Relaxed structures from a DFT study of N on S's site beside a vacancy of S across the layer in free-standing monolayer 2H-MoS2

They can include metastable forms and reference structures, such as a clean host or a free molecule. Learned potentials proposed many of the starting structures, and made any amorphous part.

A slab (Mo36NS70, charge +1), relaxed in rev-vdW-DF2:
107
Lattice="19.0201 0 0 -9.5101 16.4719 0 0 0 19" pbc="T T F"
S 3.146 1.84 7.925
S 6.343 1.83 7.928
S 9.51 1.829 7.936
S 12.678 1.83 7.927
S 15.875 1.84 7.923
S -1.581 4.55 7.924
S 1.581 4.55 7.924
S 4.764 4.581 7.927
S 7.928 4.575 7.928
S 11.092 4.575 7.928
S 14.256 4.581 7.926
S -3.171 7.323 7.927
S 0 7.299 7.943
S 3.171 7.323 7.927
S 6.341 7.324 7.928
S 9.51 7.321 7.929
S 12.679 7.324 7.928
S -4.754 10.067 7.936
S -1.584 10.061 7.942
S 1.584 10.062 7.941
S 4.754 10.067 7.935
S 7.923 10.064 7.928
S 11.097 10.064 7.928
S -6.338 12.81 7.929
S -3.174 12.815 7.942
S 0 12.812 7.946
S 3.174 12.815 7.942
S 6.339 12.809 7.928
S 9.51 12.801 7.928
S -7.945 15.573 7.925
S -4.774 15.568 7.945
S -1.59 15.558 7.942
S 1.59 15.558 7.942
S 4.775 15.568 7.944
S 7.945 15.573 7.925
Mo 3.136 0.02 9.508
Mo 6.331 0.009 9.506
Mo 9.51 0.002 9.508
Mo 12.689 0.009 9.505
Mo 15.884 0.02 9.507
Mo 4.756 2.745 9.489
Mo 7.923 2.748 9.501
Mo 11.098 2.748 9.5
Mo 14.265 2.745 9.488
Mo 1.594 2.751 9.486
Mo 17.427 2.75 9.484
Mo -3.17 5.491 9.488
Mo 0 5.451 9.507
Mo 3.17 5.492 9.489
Mo 6.345 5.494 9.495
Mo 9.51 5.491 9.498
Mo 12.675 5.494 9.495
Mo -1.588 8.224 9.505
Mo 1.588 8.224 9.505
Mo 4.756 8.233 9.5
Mo 7.925 8.236 9.498
Mo 11.095 8.236 9.498
Mo 14.264 8.232 9.5
Mo -3.172 10.98 9.507
Mo 0 10.976 9.51
Mo 3.172 10.98 9.507
Mo 6.343 10.982 9.5
Mo 9.51 10.975 9.496
Mo 12.677 10.982 9.501
Mo -7.924 13.726 9.49
Mo -4.767 13.73 9.506
Mo -1.589 13.729 9.511
Mo 1.589 13.729 9.51
Mo 4.767 13.73 9.505
Mo 7.924 13.726 9.489
Mo 9.51 16.461 9.486
N 0.001 1.83 10.077
S 6.333 1.839 11.072
S 9.51 1.835 11.071
S 12.687 1.839 11.071
S 3.136 1.862 11.073
S 15.885 1.862 11.071
S -1.595 4.53 11.071
S 1.595 4.531 11.072
S 4.759 4.578 11.055
S 7.926 4.579 11.068
S 11.094 4.578 11.067
S 14.261 4.578 11.054
S -3.174 7.31 11.071
S 0 7.297 11.067
S 3.174 7.311 11.071
S 6.343 7.321 11.067
S 9.51 7.321 11.066
S 12.677 7.32 11.067
S -4.759 10.063 11.071
S -1.587 10.057 11.075
S 1.587 10.057 11.074
S 4.759 10.064 11.07
S 7.927 10.064 11.068
S 11.093 10.064 11.068
S -6.351 12.813 11.072
S -3.179 12.814 11.075
S 0 12.811 11.077
S 3.179 12.814 11.075
S 6.351 12.813 11.072
S 9.51 12.807 11.056
S -7.969 15.57 11.073
S -4.775 15.569 11.069
S -1.591 15.563 11.075
S 1.592 15.563 11.075
S 4.776 15.569 11.068
S 7.969 15.57 11.072

A slab (Mo36NS70, net moment 1 μB), relaxed in rev-vdW-DF2:
107
Lattice="19.0201 0 0 -9.5101 16.4719 0 0 0 19" pbc="T T F"
S 3.158 1.83 7.914
S 6.345 1.827 7.922
S 9.51 1.826 7.928
S 12.676 1.828 7.925
S 15.865 1.837 7.922
S -1.589 4.524 7.934
S 1.584 4.521 7.93
S 4.757 4.572 7.928
S 7.926 4.573 7.922
S 11.094 4.573 7.923
S 14.263 4.573 7.934
S -3.169 7.314 7.922
S -0.001 7.294 7.933
S 3.168 7.312 7.92
S 6.339 7.32 7.917
S 9.51 7.32 7.918
S 12.681 7.32 7.92
S -4.753 10.066 7.921
S -1.584 10.059 7.925
S 1.584 10.059 7.925
S 4.754 10.067 7.919
S 7.923 10.067 7.911
S 11.098 10.067 7.911
S -6.337 12.818 7.911
S -3.17 12.814 7.926
S 0 12.81 7.929
S 3.172 12.814 7.925
S 6.339 12.82 7.911
S 9.51 12.816 7.906
S -7.936 15.595 7.905
S -4.764 15.566 7.933
S -1.586 15.557 7.931
S 1.588 15.557 7.931
S 4.767 15.568 7.934
S 7.943 15.598 7.909
Mo 0.008 0.033 9.458
Mo 3.154 0.016 9.499
Mo 6.339 0.003 9.498
Mo 12.682 0.004 9.499
Mo 15.868 0.019 9.501
Mo 1.633 2.729 9.514
Mo 4.765 2.736 9.49
Mo 7.925 2.744 9.494
Mo 11.094 2.744 9.495
Mo 14.253 2.737 9.496
Mo 17.38 2.742 9.53
Mo -3.169 5.491 9.497
Mo -0.001 5.456 9.5
Mo 3.167 5.487 9.492
Mo 6.344 5.492 9.488
Mo 9.509 5.491 9.489
Mo 12.675 5.493 9.492
Mo -4.755 8.235 9.489
Mo -1.587 8.226 9.493
Mo 1.587 8.225 9.492
Mo 4.754 8.233 9.487
Mo 7.924 8.239 9.482
Mo 11.095 8.24 9.483
Mo -6.343 10.988 9.482
Mo -3.17 10.98 9.491
Mo 0 10.976 9.493
Mo 3.171 10.98 9.489
Mo 6.344 10.989 9.481
Mo 9.51 10.984 9.474
Mo -7.925 13.739 9.468
Mo -4.761 13.729 9.491
Mo -1.587 13.726 9.496
Mo 1.588 13.726 9.496
Mo 4.762 13.73 9.49
Mo 7.927 13.741 9.469
Mo 0 16.47 9.498
N -0.005 1.862 10.086
S 7.928 10.072 11.047
S 11.091 10.073 11.048
S 9.511 12.819 11.032
S -7.973 15.584 11.048
S 7.974 15.587 11.049
S 3.167 1.844 11.086
S 6.344 1.831 11.067
S 9.509 1.83 11.063
S 12.673 1.83 11.07
S 15.847 1.84 11.095
S -1.584 4.562 11.087
S 1.582 4.551 11.078
S 4.76 4.576 11.052
S 7.926 4.578 11.058
S 11.091 4.578 11.06
S 14.258 4.578 11.057
S -3.174 7.319 11.064
S 0.001 7.3 11.056
S 3.173 7.315 11.06
S 6.342 7.324 11.054
S 9.509 7.326 11.051
S 12.676 7.326 11.056
S -4.761 10.069 11.054
S -1.586 10.059 11.059
S 1.587 10.059 11.058
S 4.761 10.068 11.052
S -6.354 12.821 11.051
S -3.176 12.81 11.06
S 0.001 12.807 11.061
S 3.177 12.81 11.059
S 6.356 12.822 11.051
S -4.766 15.56 11.061
S -1.587 15.555 11.065
S 1.587 15.555 11.066
S 4.768 15.56 11.061

A slab (Mo36NS70, charge -1, net moment 2 μB), relaxed in rev-vdW-DF2:
107
Lattice="19.0201 0 0 -9.5101 16.4719 0 0 0 19" pbc="T T F"
S 3.131 1.839 7.92
S 6.335 1.826 7.917
S 9.51 1.827 7.92
S 12.685 1.826 7.918
S 15.889 1.839 7.921
S -1.574 4.538 7.92
S 1.574 4.538 7.92
S 4.747 4.571 7.928
S 7.923 4.572 7.917
S 11.098 4.572 7.917
S 14.273 4.571 7.929
S -3.164 7.319 7.918
S 0 7.307 7.93
S 3.164 7.319 7.917
S 6.336 7.32 7.917
S 9.51 7.321 7.917
S 12.684 7.32 7.917
S -4.752 10.068 7.92
S -1.583 10.064 7.921
S 1.583 10.064 7.92
S 4.752 10.068 7.92
S 7.924 10.07 7.917
S 11.096 10.07 7.917
S -6.34 12.818 7.918
S -3.171 12.814 7.921
S 0 12.812 7.922
S 3.171 12.814 7.921
S 6.339 12.818 7.918
S 9.51 12.821 7.929
S -7.953 15.586 7.921
S -4.768 15.564 7.93
S -1.588 15.556 7.921
S 1.588 15.557 7.921
S 4.768 15.564 7.931
S 7.952 15.586 7.922
Mo 3.155 0.009 9.498
Mo 6.339 0.001 9.49
Mo 12.681 0.001 9.491
Mo 15.866 0.009 9.499
Mo 4.755 2.735 9.488
Mo 7.922 2.742 9.485
Mo 11.098 2.742 9.486
Mo 14.265 2.735 9.489
Mo 1.612 2.762 9.52
Mo 17.407 2.762 9.521
Mo -3.161 5.496 9.489
Mo 0 5.473 9.498
Mo 3.161 5.496 9.488
Mo 6.339 5.49 9.484
Mo 9.51 5.488 9.483
Mo 12.681 5.49 9.485
Mo -4.751 8.235 9.485
Mo -1.585 8.235 9.49
Mo 1.586 8.235 9.49
Mo 4.751 8.235 9.485
Mo 7.923 8.237 9.483
Mo 11.097 8.237 9.483
Mo -6.339 10.986 9.485
Mo -3.168 10.983 9.487
Mo 0 10.981 9.488
Mo 3.168 10.983 9.487
Mo 6.339 10.986 9.485
Mo 9.51 10.982 9.485
Mo -7.916 13.732 9.489
Mo -4.757 13.727 9.49
Mo -1.586 13.727 9.488
Mo 1.586 13.727 9.489
Mo 4.757 13.727 9.491
Mo 7.916 13.732 9.489
Mo 9.51 16.44 9.522
Mo 0 16.469 9.487
N 0 1.831 10.073
S 4.753 4.575 11.047
S 14.267 4.575 11.048
S 9.51 7.321 11.047
S 9.51 12.813 11.048
S 3.16 1.831 11.082
S 6.339 1.83 11.059
S 9.51 1.829 11.052
S 12.681 1.83 11.06
S 15.86 1.831 11.083
S -1.58 4.568 11.083
S 1.581 4.567 11.082
S 7.924 4.574 11.05
S 11.095 4.574 11.051
S -3.169 7.321 11.059
S 0 7.313 11.056
S 3.169 7.32 11.059
S 6.339 7.321 11.05
S 12.681 7.321 11.051
S -4.754 10.067 11.052
S -1.585 10.066 11.056
S 1.585 10.066 11.056
S 4.754 10.066 11.052
S 7.924 10.067 11.051
S 11.096 10.067 11.051
S -6.34 12.813 11.059
S -3.17 12.812 11.056
S 0 12.811 11.055
S 3.17 12.812 11.056
S 6.34 12.812 11.06
S -7.93 15.565 11.083
S -4.762 15.561 11.056
S -1.586 15.557 11.056
S 1.585 15.556 11.056
S 4.762 15.561 11.057
S 7.931 15.564 11.083

A slab (Mo36NS70, charge -2, net moment 3 μB), relaxed in rev-vdW-DF2:
107
Lattice="19.0201 0 0 -9.5101 16.4719 0 0 0 19" pbc="T T F"
S 3.099 1.836 7.931
S 6.321 1.826 7.916
S 9.51 1.827 7.916
S 12.699 1.826 7.918
S 15.921 1.836 7.933
S -1.556 4.511 7.932
S 1.555 4.511 7.931
S 4.735 4.564 7.924
S 7.919 4.57 7.913
S 11.102 4.57 7.914
S 14.285 4.564 7.925
S -3.157 7.307 7.917
S 0 7.299 7.927
S 3.157 7.307 7.916
S 6.332 7.318 7.913
S 9.51 7.321 7.912
S 12.688 7.317 7.914
S -4.753 10.067 7.916
S -1.583 10.062 7.915
S 1.583 10.062 7.915
S 4.753 10.068 7.915
S 7.924 10.074 7.914
S 11.096 10.074 7.914
S -6.346 12.83 7.917
S -3.173 12.815 7.915
S 0 12.812 7.915
S 3.173 12.815 7.916
S 6.346 12.83 7.917
S 9.51 12.834 7.925
S -7.967 15.615 7.933
S -4.775 15.568 7.927
S -1.589 15.557 7.915
S 1.59 15.557 7.916
S 4.775 15.568 7.928
S 7.967 15.615 7.934
Mo 3.151 0.011 9.5
Mo 15.869 0.011 9.502
Mo 0 0.051 9.531
Mo -1.544 2.722 9.529
Mo 1.542 2.721 9.528
Mo 4.737 2.737 9.488
Mo 7.918 2.74 9.48
Mo 11.102 2.74 9.481
Mo 14.282 2.736 9.49
Mo -3.154 5.48 9.49
Mo 0 5.469 9.5
Mo 3.154 5.48 9.488
Mo 6.333 5.486 9.48
Mo 9.51 5.486 9.477
Mo 12.687 5.486 9.481
Mo -4.747 8.232 9.48
Mo -1.581 8.233 9.486
Mo 1.581 8.233 9.485
Mo 4.747 8.232 9.48
Mo 7.922 8.238 9.477
Mo 11.098 8.238 9.477
Mo -6.339 10.99 9.48
Mo -3.167 10.983 9.481
Mo 0 10.981 9.482
Mo 3.167 10.983 9.481
Mo 6.339 10.99 9.48
Mo 9.51 10.989 9.481
Mo -7.927 13.745 9.49
Mo -4.756 13.731 9.486
Mo -1.585 13.727 9.482
Mo 1.585 13.727 9.482
Mo 4.756 13.731 9.487
Mo 7.927 13.746 9.49
Mo -3.174 16.47 9.485
Mo 0 16.468 9.481
Mo 3.174 16.47 9.487
N 0 1.832 10.398
S 9.51 1.828 11.044
S 4.745 4.57 11.046
S 7.921 4.572 11.044
S 11.098 4.572 11.044
S 14.275 4.57 11.047
S 6.336 7.319 11.043
S 9.51 7.321 11.041
S 12.684 7.319 11.044
S -4.753 10.067 11.045
S -1.584 10.066 11.049
S 1.584 10.066 11.049
S 4.753 10.066 11.044
S 7.924 10.07 11.044
S 11.096 10.07 11.044
S -3.17 12.812 11.049
S 0 12.811 11.048
S 3.17 12.812 11.049
S 9.51 12.821 11.048
S -1.586 15.556 11.049
S 1.585 15.556 11.05
S 3.145 1.828 11.085
S 6.33 1.828 11.052
S 12.69 1.828 11.054
S 15.875 1.828 11.087
S -1.57 4.556 11.087
S 1.57 4.556 11.086
S -3.163 7.314 11.053
S 0 7.312 11.054
S 3.163 7.313 11.052
S -6.343 12.821 11.053
S 6.343 12.821 11.054
S -7.935 15.58 11.087
S -4.762 15.561 11.055
S 4.762 15.561 11.056
S 7.936 15.579 11.088
